Relaxed structures from a DFT study of an N vacancy near the interface of Si3N4 on Si(001)

They can include metastable forms and reference structures, such as a clean host or a free molecule. Learned potentials proposed many of the starting structures, and made any amorphous part.

A periodic cell (H18N71Si163, net moment 1 μB), relaxed in r2SCAN:
252
Lattice="11.5491 0 0 0 11.5491 0 0.5542 0.4135 28.1478" pbc="T T T"
N 6.82 3.547 0.001
N 11.366 5.046 0.047
Si 6.544 8.976 0.011
N 6.528 10.664 0.091
H 0.035 6.024 0.205
N 3.999 3.991 0.43
N 4.133 0.247 0.525
Si 9.7 0.468 0.777
Si 9.732 8.476 0.911
Si 9.906 4.549 0.955
Si 2.443 3.495 1.11
Si 5.603 3.823 1.187
Si 2.525 11.55 1.193
Si 2.81 7.728 1.334
Si 5.617 11.436 1.38
Si 5.212 7.843 1.535
Si 9.961 2.361 2.215
Si 2.112 5.667 2.357
Si 9.765 6.377 2.36
Si 5.878 5.81 2.509
Si 9.645 10.191 2.46
Si 5.971 1.931 2.558
Si 2.161 9.658 2.556
Si 2.257 1.825 2.677
Si 5.716 9.694 2.909
Si 8.023 2.143 3.724
Si 0.168 6.029 3.717
Si 0.197 2.128 3.794
Si 7.876 6.024 3.778
Si 0.103 9.864 3.769
Si 3.966 5.75 3.9
Si 7.833 9.826 3.938
Si 4.135 1.917 4.048
Si 3.844 9.723 4.209
Si 7.938 4.045 5.143
Si 0.182 4.073 5.143
Si 0.174 0.197 5.209
Si 7.904 0.239 5.235
Si 0.17 7.901 5.154
Si 7.859 7.864 5.247
Si 4.058 3.9 5.322
Si 3.957 7.686 5.321
Si 4.015 0.102 5.497
Si 9.822 0.137 6.627
Si 2.076 3.983 6.594
Si 6.032 3.981 6.601
Si 9.832 4.002 6.57
Si 2.032 7.805 6.623
Si 5.941 7.802 6.616
Si 9.816 7.821 6.576
Si 6.024 0.142 6.706
Si 2.029 0.159 6.708
Si 2.068 2.097 8.027
Si 6.002 2.087 8.036
Si 9.829 2.079 7.991
Si 2.078 5.89 7.981
Si 5.988 5.893 7.989
Si 9.831 5.908 7.975
Si 2.088 9.716 7.995
Si 5.991 9.708 8.011
Si 9.827 9.72 7.989
Si 4.029 5.899 9.321
Si 4.033 9.7 9.342
Si 4.032 2.076 9.361
Si 7.924 2.052 9.412
Si 11.731 2.072 9.414
Si 0.196 5.878 9.373
Si 7.906 5.899 9.359
Si 0.201 9.679 9.389
Si 7.909 9.675 9.389
Si 4.034 4.014 10.725
Si 0.227 11.631 10.699
Si 4.034 11.633 10.662
Si 7.902 11.614 10.73
Si 0.223 4.004 10.784
Si 7.922 4.009 10.761
Si 0.229 7.753 10.8
Si 4.038 7.775 10.754
Si 7.908 7.762 10.811
Si 5.924 11.585 12.05
Si 9.869 11.582 12.047
Si 5.956 3.994 12.084
Si 9.857 4.034 12.13
Si 2.155 11.622 12.075
Si 2.161 4.015 12.165
Si 2.162 7.742 12.211
Si 5.937 7.744 12.166
Si 9.859 7.725 12.171
Si 5.895 2.005 13.316
Si 9.865 2.016 13.283
Si 2.198 2.019 13.397
Si 2.139 9.719 13.5
Si 5.909 9.685 13.502
Si 9.889 9.672 13.463
Si 5.954 5.827 13.601
Si 2.216 5.849 13.716
Si 9.914 5.866 13.669
Si 7.883 1.915 14.48
Si 11.779 2.017 14.629
Si 7.922 9.642 14.726
Si 4.079 2.043 14.824
Si 7.904 5.789 14.938
Si 11.792 9.672 14.894
Si 3.99 9.72 14.969
Si 4.148 5.78 15.2
Si 0.311 5.881 15.153
Si 7.892 11.649 15.917
Si 7.888 3.653 15.978
Si 11.681 11.72 16.03
Si 8.004 7.79 16.194
Si 4.045 11.734 16.234
Si 11.845 3.74 16.25
Si 0.462 7.908 16.536
Si 4.322 7.859 16.456
Si 4.11 3.683 16.558
Si 9.761 2.998 17.165
H 9.771 9.776 17.165
Si 9.715 0.574 17.295
Si 1.99 0.311 17.427
Si 9.875 8.301 17.439
Si 6.107 11.658 17.417
Si 6.258 3.165 17.613
Si 6.275 8.467 17.584
Si 2.017 3.325 17.952
N 3.568 7.774 18.099
N 6.27 10.111 18.212
Si 2.12 8.659 18.285
N 1.939 10.402 18.322
N 6.365 1.525 18.459
N 1.692 1.66 18.557
N 9.685 3.833 18.726
N 6.739 4.312 18.871
Si 11.388 4.105 19.021
N 6.095 7.436 18.978
H 6.96 10.154 18.978
N 4.248 5.216 19.286
Si 4.505 6.928 19.348
H 6.895 6.902 19.288
Si 9.898 11.231 19.519
Si 8.259 4.046 19.624
H 11.072 7.286 19.709
Si 9.767 8.771 19.733
N 11.068 9.955 19.742
Si 1.18 10.268 19.89
Si 2.708 4.761 19.978
N 1.907 8.762 20.05
Si 0.767 1.5 20.069
Si 5.502 4.375 20.117
Si 11.72 6.021 20.146
N 10.65 1.03 20.222
Si 6.444 1.725 20.204
N 8.666 10.187 20.18
H 10.023 1.824 20.293
N 1.817 6.233 20.298
N 0.484 3.192 20.446
N 7.84 2.651 20.632
N 5.15 2.797 20.647
H 3.887 10.137 20.944
N 1.507 11.644 20.896
N 8.453 5.094 21.003
H 6.087 8.8 20.974
N 4.117 7.206 21.058
N 9.081 7.854 21.051
Si 2.481 7.654 21.154
N 5.985 0.643 21.495
N 5.83 5.21 21.612
N 10.978 5.453 21.592
H 6.539 5.931 21.58
Si 8.235 9.322 21.643
N 3.154 4.463 21.685
Si 9.449 6.292 21.775
N 6.522 9.296 21.752
Si 11.261 3.721 21.904
N 3.95 10.508 21.89
Si 8.311 3.672 21.954
Si 4.909 1.905 22.116
Si 4.293 5.78 22.124
Si 2.648 11.608 22.216
N 3.195 1.695 22.293
N 9.835 2.939 22.307
Si 5.646 10.672 22.277
H 11.428 8.942 22.514
Si 2.527 3.229 22.733
N 2.249 8.173 22.756
H 10.996 11.628 22.763
N 11.173 8.063 22.953
N 0.834 3.139 23.053
N 8.879 9.632 23.256
N 9.152 6.537 23.474
N 7.999 3.874 23.66
Si 1.039 7.51 23.728
N 2.083 10.936 23.742
N 8.226 1.036 23.823
N 5.437 2.13 23.785
Si 9.144 2.494 23.818
N 4.192 6.037 23.84
Si 9.729 8.173 23.833
N 10.87 11.566 23.773
N 1.346 5.881 23.965
Si 2.634 9.298 24.041
N 6.021 10.921 23.978
H 4.423 7.969 24.094
Si 9.204 11.161 24.168
N 3.055 3.624 24.301
Si 6.584 0.972 24.418
H 0.575 5.375 24.393
Si 8.341 5.366 24.495
N 4.255 8.888 24.499
Si 12.017 2.84 24.706
Si 2.79 5.301 24.679
Si 0.788 11.607 24.722
N 6.993 6.323 24.9
N 10.315 2.577 24.978
Si 4.43 2.873 25.023
Si 5.433 5.722 24.989
N 1.381 8.514 25.102
Si 5.485 9.822 25.202
N 1.284 1.566 25.448
N 10.09 8.469 25.524
N 5.179 4.22 25.758
N 11.955 4.173 25.793
N 8.794 10.902 25.843
N 9.093 4.893 25.999
N 11.908 10.763 26.092
N 6.558 1.064 26.166
Si 10.331 3.763 26.182
Si 11.687 9.082 26.155
N 3.902 1.784 26.258
N 6.966 8.879 26.253
Si 8.807 9.283 26.333
N 2.772 5.423 26.427
Si 6.734 7.119 26.438
N 5.135 6.606 26.546
N 4.697 10.614 26.456
Si 5.006 0.671 26.946
Si 2.28 1.77 26.88
H 3.96 10.093 26.912
Si 7.977 0.437 27.017
Si 4.393 5.139 27.041
Si 1.391 4.631 27.092
H 10.342 3.271 27.56
Si 8.555 5.091 27.663
N 7.765 6.598 27.669
Si 11.989 11.099 27.774
N 9.012 1.366 27.899
N 2.034 3.237 27.876
N 11.611 9.262 27.944
N 2.015 11.936 27.945
H 2.977 8.303 28.05
N 8.833 9.032 28.037
H 7.722 2.994 28.107
H 8.355 7.324 28.065

A periodic cell (H18N71Si163, charge +1), relaxed in r2SCAN:
252
Lattice="11.5491 0 0 0 11.5491 0 0.5542 0.4135 28.1478" pbc="T T T"
Si 6.538 8.951 0.002
N 11.363 5.029 0.052
N 6.526 10.64 0.087
H 0.034 6.007 0.205
N 4.001 3.986 0.417
N 4.133 0.231 0.521
Si 9.7 0.447 0.771
Si 9.727 8.454 0.902
Si 9.9 4.538 0.958
Si 2.451 3.483 1.107
Si 5.602 3.811 1.181
Si 2.526 11.534 1.194
Si 2.814 7.718 1.343
Si 5.618 11.42 1.375
Si 5.215 7.831 1.541
Si 9.962 2.348 2.211
Si 2.117 5.657 2.365
Si 9.766 6.366 2.366
Si 5.881 5.797 2.512
Si 9.647 10.174 2.454
Si 5.972 1.92 2.554
Si 2.167 9.647 2.566
Si 2.264 1.815 2.678
Si 5.72 9.684 2.911
Si 8.025 2.138 3.724
Si 0.173 6.026 3.722
Si 0.202 2.126 3.792
Si 7.877 6.019 3.787
Si 0.105 9.86 3.77
Si 3.974 5.746 3.909
Si 7.837 9.823 3.941
Si 4.141 1.912 4.052
Si 3.852 9.721 4.217
Si 0.189 4.07 5.147
Si 0.181 0.197 5.21
Si 7.911 0.238 5.238
Si 7.943 4.04 5.15
Si 0.178 7.901 5.159
Si 4.067 3.894 5.331
Si 3.969 7.684 5.332
Si 7.865 7.863 5.255
Si 4.025 0.101 5.505
Si 9.83 0.142 6.631
Si 2.084 3.987 6.601
Si 6.04 3.983 6.617
Si 9.841 4.004 6.575
Si 2.041 7.813 6.632
Si 5.952 7.811 6.633
Si 9.825 7.827 6.581
Si 6.034 0.147 6.716
Si 2.036 0.163 6.713
Si 2.077 2.101 8.035
Si 9.841 2.083 7.998
Si 2.09 5.897 7.989
Si 5.999 5.899 8.004
Si 9.842 5.914 7.979
Si 2.102 9.725 8.007
Si 6.006 9.722 8.031
Si 9.839 9.728 7.995
Si 6.013 2.087 8.055
Si 4.039 5.915 9.334
Si 0.192 2.084 9.424
Si 4.035 2.087 9.378
Si 7.944 2.067 9.427
Si 0.206 5.89 9.378
Si 7.924 5.913 9.369
Si 0.212 9.69 9.398
Si 4.045 9.72 9.362
Si 7.93 9.693 9.407
Si 4.048 4.029 10.737
Si 0.242 11.64 10.715
Si 4.045 11.651 10.695
Si 0.238 4.017 10.793
Si 7.944 4.025 10.774
Si 0.24 7.765 10.807
Si 4.055 7.795 10.769
Si 7.923 7.777 10.822
Si 7.928 11.634 10.756
Si 5.977 4.021 12.088
Si 9.881 4.059 12.148
Si 2.15 11.645 12.108
Si 5.949 11.621 12.068
Si 9.902 11.631 12.085
Si 2.173 4.033 12.174
Si 9.873 7.742 12.182
Si 2.17 7.757 12.218
Si 5.956 7.766 12.181
Si 5.947 2.046 13.332
Si 9.913 2.059 13.341
Si 2.207 2.046 13.426
Si 2.149 9.714 13.536
Si 5.921 9.72 13.503
Si 9.883 9.684 13.483
Si 5.978 5.846 13.611
Si 2.24 5.872 13.72
Si 9.924 5.894 13.686
Si 7.924 1.981 14.529
Si 11.821 2.102 14.713
Si 7.918 9.695 14.744
Si 4.116 2.066 14.808
Si 11.776 9.778 14.904
Si 7.921 5.805 14.961
Si 4.013 9.739 14.976
Si 4.169 5.796 15.202
Si 0.337 5.879 15.15
Si 7.917 11.703 15.943
Si 7.953 3.697 16.062
Si 11.667 11.78 16.092
Si 8.012 7.823 16.18
Si 4.071 11.762 16.216
Si 0.33 3.824 16.349
Si 4.369 7.877 16.444
Si 4.133 3.693 16.541
Si 0.498 7.748 16.765
H 9.832 9.848 17.074
Si 9.835 3.144 17.321
Si 2.028 0.386 17.411
Si 9.707 0.679 17.356
Si 9.861 8.388 17.41
Si 6.116 11.676 17.423
Si 6.254 3.182 17.621
Si 6.303 8.481 17.608
Si 2.127 3.38 17.946
N 3.62 7.825 18.09
N 6.283 10.129 18.22
Si 2.241 8.784 18.299
N 1.99 10.487 18.315
N 6.349 1.54 18.46
N 1.729 1.732 18.532
N 9.658 4.005 18.866
N 6.679 4.325 18.888
Si 0.486 6.535 18.977
N 6.101 7.443 18.994
H 6.957 10.182 18.999
N 4.218 5.225 19.271
Si 4.508 6.929 19.353
H 6.904 6.947 19.356
Si 9.904 11.267 19.538
Si 8.162 4.082 19.679
Si 11.074 4.569 19.698
H 11.143 7.48 19.742
Si 9.802 8.792 19.723
N 11.089 10.003 19.71
Si 2.645 4.793 19.929
Si 1.188 10.341 19.876
Si 0.773 1.585 20.013
N 1.96 8.852 20.036
Si 5.436 4.369 20.13
N 1.78 6.306 20.074
N 10.667 1.095 20.188
Si 6.411 1.725 20.207
H 10.024 1.88 20.212
N 8.698 10.2 20.2
N 0.505 3.27 20.427
N 7.802 2.649 20.641
N 5.102 2.784 20.644
H 6.083 8.8 20.939
H 3.862 10.136 20.932
N 1.504 11.718 20.863
N 4.071 7.213 21.044
N 9.086 7.834 21
N 8.325 5.098 21.072
Si 2.434 7.658 21.098
N 10.858 5.256 21.317
N 5.965 0.635 21.488
N 3.039 4.524 21.65
N 5.739 5.189 21.63
Si 8.233 9.298 21.628
H 6.511 5.841 21.653
Si 9.462 6.254 21.712
N 6.516 9.292 21.72
Si 11.242 3.654 21.948
N 3.928 10.511 21.876
Si 8.286 3.64 21.985
Si 4.893 1.893 22.122
Si 4.225 5.801 22.119
Si 2.631 11.627 22.2
N 3.18 1.71 22.291
N 9.808 2.88 22.321
Si 5.629 10.658 22.263
H 11.406 8.866 22.45
Si 2.503 3.241 22.718
N 2.209 8.136 22.713
H 10.983 11.606 22.761
N 11.149 7.993 22.9
N 0.819 3.097 23.073
N 8.871 9.583 23.246
N 9.197 6.463 23.436
N 7.982 3.822 23.686
Si 1.012 7.472 23.7
N 2.057 10.921 23.706
N 8.209 0.989 23.82
N 5.428 2.104 23.783
Si 9.124 2.444 23.838
N 4.156 6.045 23.837
Si 9.724 8.121 23.812
N 10.854 11.539 23.77
N 1.307 5.844 23.964
Si 2.605 9.278 23.995
N 6 10.895 23.965
H 4.373 7.931 24.123
Si 9.191 11.117 24.163
N 3.057 3.624 24.275
Si 6.57 0.94 24.416
Si 8.342 5.333 24.481
H 0.552 5.364 24.453
N 4.222 8.876 24.471
Si 12.001 2.803 24.729
Si 2.768 5.292 24.679
Si 0.776 11.582 24.713
N 6.993 6.308 24.867
N 10.301 2.544 24.994
Si 4.421 2.86 25.013
Si 5.423 5.711 24.962
N 1.355 8.493 25.059
Si 5.454 9.801 25.187
N 1.284 1.535 25.45
N 10.082 8.434 25.503
N 5.171 4.21 25.737
N 11.945 4.141 25.805
N 8.792 10.869 25.839
N 9.091 4.881 25.993
Si 11.678 9.053 26.137
N 11.912 10.732 26.083
N 6.553 1.034 26.161
Si 10.315 3.741 26.19
N 6.957 8.856 26.244
N 3.898 1.772 26.253
Si 8.8 9.249 26.321
N 2.759 5.404 26.424
Si 6.729 7.099 26.415
N 4.683 10.595 26.45
N 5.127 6.595 26.516
Si 5.001 0.652 26.941
Si 2.279 1.747 26.883
H 3.932 10.085 26.896
Si 7.974 0.407 27.012
Si 4.389 5.128 27.025
Si 1.385 4.607 27.1
H 10.316 3.255 27.57
Si 8.549 5.076 27.659
N 7.747 6.576 27.656
Si 11.989 11.07 27.767
N 9.011 1.338 27.892
N 2.034 3.216 27.88
N 11.605 9.232 27.93
N 2.015 11.912 27.946
N 8.828 9.001 28.027
H 7.722 2.974 28.108
N 7.374 3.94 28.145
H 8.335 7.304 28.053
H 2.976 8.292 28.06

A periodic cell (H18N71Si163, charge +1), relaxed in r2SCAN:
252
Lattice="11.5491 0 0 0 11.5491 0 0.5542 0.4135 28.1478" pbc="T T T"
N 11.356 5.041 0.033
Si 6.539 8.975 0.015
N 6.521 10.664 0.087
H 0.024 6.019 0.186
N 3.99 3.993 0.425
N 4.127 0.249 0.52
Si 9.693 0.467 0.778
Si 9.725 8.474 0.913
Si 9.902 4.543 0.953
Si 2.435 3.497 1.105
Si 5.595 3.827 1.186
Si 2.518 11.554 1.189
Si 2.805 7.733 1.34
Si 5.61 11.439 1.378
Si 5.207 7.846 1.541
Si 9.956 2.361 2.217
Si 2.108 5.672 2.362
Si 9.76 6.375 2.36
Si 5.873 5.813 2.513
Si 9.638 10.192 2.462
Si 5.965 1.936 2.558
Si 2.158 9.665 2.56
Si 2.252 1.829 2.676
Si 5.712 9.7 2.911
Si 8.017 2.149 3.728
Si 0.164 6.035 3.721
Si 0.193 2.134 3.797
Si 7.871 6.03 3.785
Si 0.098 9.871 3.773
Si 3.963 5.759 3.908
Si 7.828 9.834 3.945
Si 4.13 1.924 4.051
Si 3.842 9.732 4.214
Si 0.179 4.079 5.146
Si 7.934 4.052 5.15
Si 0.171 0.205 5.214
Si 7.9 0.247 5.244
Si 0.166 7.909 5.159
Si 4.056 3.907 5.329
Si 3.958 7.697 5.333
Si 7.854 7.873 5.258
Si 4.013 0.11 5.504
Si 9.819 0.148 6.635
Si 2.073 3.992 6.599
Si 6.03 3.991 6.612
Si 9.83 4.01 6.575
Si 2.029 7.817 6.632
Si 5.94 7.818 6.639
Si 9.814 7.832 6.585
Si 2.026 0.169 6.715
Si 6.021 0.154 6.72
Si 2.065 2.108 8.034
Si 9.829 2.091 7.999
Si 2.076 5.9 7.987
Si 5.987 5.902 8.005
Si 9.831 5.918 7.981
Si 2.085 9.728 8.006
Si 5.991 9.728 8.041
Si 9.826 9.733 8.001
Si 6.002 2.099 8.051
Si 4.024 5.91 9.333
Si 4.027 2.09 9.372
Si 7.928 2.066 9.425
Si 11.73 2.087 9.424
Si 0.195 5.89 9.38
Si 7.911 5.909 9.372
Si 0.199 9.694 9.404
Si 4.021 9.719 9.366
Si 7.921 9.695 9.418
Si 4.027 4.026 10.74
Si 0.227 11.65 10.715
Si 4.021 11.659 10.689
Si 0.224 4.019 10.795
Si 7.931 4.021 10.779
Si 0.23 7.764 10.809
Si 4.033 7.784 10.768
Si 7.915 7.77 10.827
Si 7.92 11.643 10.762
Si 5.957 4.006 12.087
Si 5.925 11.593 12.055
Si 9.894 11.62 12.096
Si 2.135 11.65 12.111
Si 2.153 4.033 12.187
Si 9.869 4.053 12.154
Si 9.868 7.74 12.189
Si 2.155 7.754 12.228
Si 5.938 7.752 12.171
Si 5.902 2.014 13.309
Si 9.899 2.065 13.357
Si 2.174 2.057 13.451
Si 2.139 9.732 13.513
Si 5.91 9.692 13.504
Si 9.892 9.688 13.478
Si 5.955 5.834 13.605
Si 2.21 5.86 13.743
Si 9.924 5.88 13.695
Si 7.88 1.926 14.487
Si 7.92 9.648 14.727
Si 4.093 2.026 14.818
Si 11.793 2.049 14.775
Si 7.904 5.813 14.942
Si 11.794 9.684 14.904
Si 3.996 9.712 14.97
Si 4.152 5.797 15.207
Si 0.315 5.917 15.21
Si 7.883 11.654 15.916
Si 7.885 3.675 15.968
Si 11.684 11.704 16.087
Si 7.998 7.804 16.201
Si 4.056 11.719 16.231
Si 4.155 3.674 16.523
Si 0.327 3.83 16.455
Si 4.327 7.865 16.471
Si 0.459 7.94 16.56
Si 9.707 2.965 17.203
H 9.75 9.797 17.166
Si 9.699 0.544 17.315
Si 2.021 0.283 17.439
Si 9.865 8.323 17.441
Si 6.11 11.655 17.424
Si 6.271 3.157 17.625
Si 6.277 8.472 17.6
Si 2.233 3.273 18.036
N 3.567 7.774 18.109
N 6.275 10.116 18.225
Si 2.118 8.65 18.3
N 1.961 10.39 18.346
N 6.37 1.524 18.46
N 1.761 1.643 18.57
N 9.612 3.827 18.743
Si 11.297 4.124 18.944
N 6.712 4.312 18.874
N 6.094 7.442 18.992
H 6.958 10.162 18.997
N 4.247 5.221 19.278
H 6.899 6.937 19.336
Si 4.506 6.931 19.355
Si 9.887 11.229 19.535
H 11.067 7.294 19.634
Si 8.207 4.052 19.653
Si 9.748 8.78 19.733
N 11.057 9.956 19.738
Si 1.17 10.26 19.901
Si 2.718 4.763 19.977
Si 0.776 1.491 20.053
Si 5.479 4.365 20.123
Si 11.717 6.041 20.08
N 1.873 8.742 20.058
N 10.656 1.038 20.2
Si 6.426 1.717 20.21
N 8.657 10.193 20.196
H 10.032 1.836 20.256
N 0.461 3.205 20.339
N 1.81 6.22 20.258
N 7.807 2.656 20.649
N 5.121 2.783 20.634
H 3.901 10.191 20.907
N 1.493 11.64 20.899
N 8.416 5.1 21.017
N 9.071 7.85 21.039
H 6.077 8.794 20.973
N 4.102 7.197 21.059
Si 2.469 7.645 21.157
N 5.97 0.632 21.489
N 10.955 5.442 21.495
N 5.81 5.194 21.615
H 6.534 5.901 21.594
N 3.143 4.46 21.672
Si 8.224 9.314 21.653
Si 11.25 3.716 21.843
Si 9.436 6.291 21.763
N 6.512 9.286 21.753
N 3.94 10.503 21.876
Si 8.29 3.673 21.966
Si 4.895 1.893 22.115
Si 4.283 5.777 22.129
Si 2.64 11.598 22.221
N 3.182 1.688 22.283
N 9.828 2.952 22.283
Si 5.634 10.662 22.281
H 11.423 8.934 22.516
Si 2.522 3.223 22.722
N 2.242 8.16 22.757
H 10.995 11.595 22.757
N 11.165 8.048 22.941
N 0.823 3.134 22.997
N 8.873 9.617 23.258
N 9.165 6.515 23.466
N 7.994 3.858 23.665
Si 1.028 7.5 23.728
N 2.078 10.922 23.739
N 8.223 1.026 23.809
N 5.428 2.123 23.776
Si 9.146 2.481 23.802
N 4.183 6.03 23.837
Si 9.728 8.16 23.835
N 10.865 11.552 23.767
N 1.334 5.869 23.948
Si 2.627 9.285 24.047
N 6.015 10.915 23.975
H 4.422 7.965 24.088
Si 9.198 11.151 24.167
N 3.039 3.618 24.289
Si 6.58 0.968 24.414
H 0.568 5.369 24.396
Si 8.341 5.352 24.497
N 4.252 8.884 24.491
Si 12.018 2.839 24.673
Si 2.779 5.297 24.674
Si 0.781 11.6 24.719
N 6.992 6.315 24.889
N 10.321 2.572 24.954
Si 4.419 2.867 25.016
Si 5.43 5.716 24.985
N 1.371 8.504 25.101
Si 5.482 9.815 25.204
N 1.282 1.564 25.424
N 10.085 8.463 25.523
N 5.167 4.214 25.747
N 11.957 4.167 25.769
N 8.787 10.898 25.839
N 9.094 4.879 25.996
N 11.904 10.759 26.09
N 6.553 1.061 26.159
N 3.894 1.778 26.248
Si 10.335 3.75 26.169
N 6.96 8.874 26.247
Si 11.681 9.078 26.158
Si 8.8 9.279 26.332
N 2.764 5.422 26.417
Si 6.733 7.114 26.431
N 5.133 6.6 26.536
N 4.69 10.61 26.453
Si 5 0.668 26.942
Si 2.271 1.767 26.87
H 3.964 10.086 26.922
Si 7.971 0.435 27.015
Si 4.385 5.136 27.035
Si 1.383 4.625 27.08
H 10.358 3.256 27.546
Si 8.552 5.082 27.661
N 7.768 6.593 27.658
Si 11.982 11.097 27.774
N 9.009 1.365 27.893
N 2.028 3.235 27.866
N 11.604 9.26 27.944
N 2.008 11.936 27.939
N 8.826 9.03 28.036
H 7.707 2.992 28.105
N 7.364 3.96 28.144
H 8.352 7.319 28.06
H 2.973 8.307 28.055
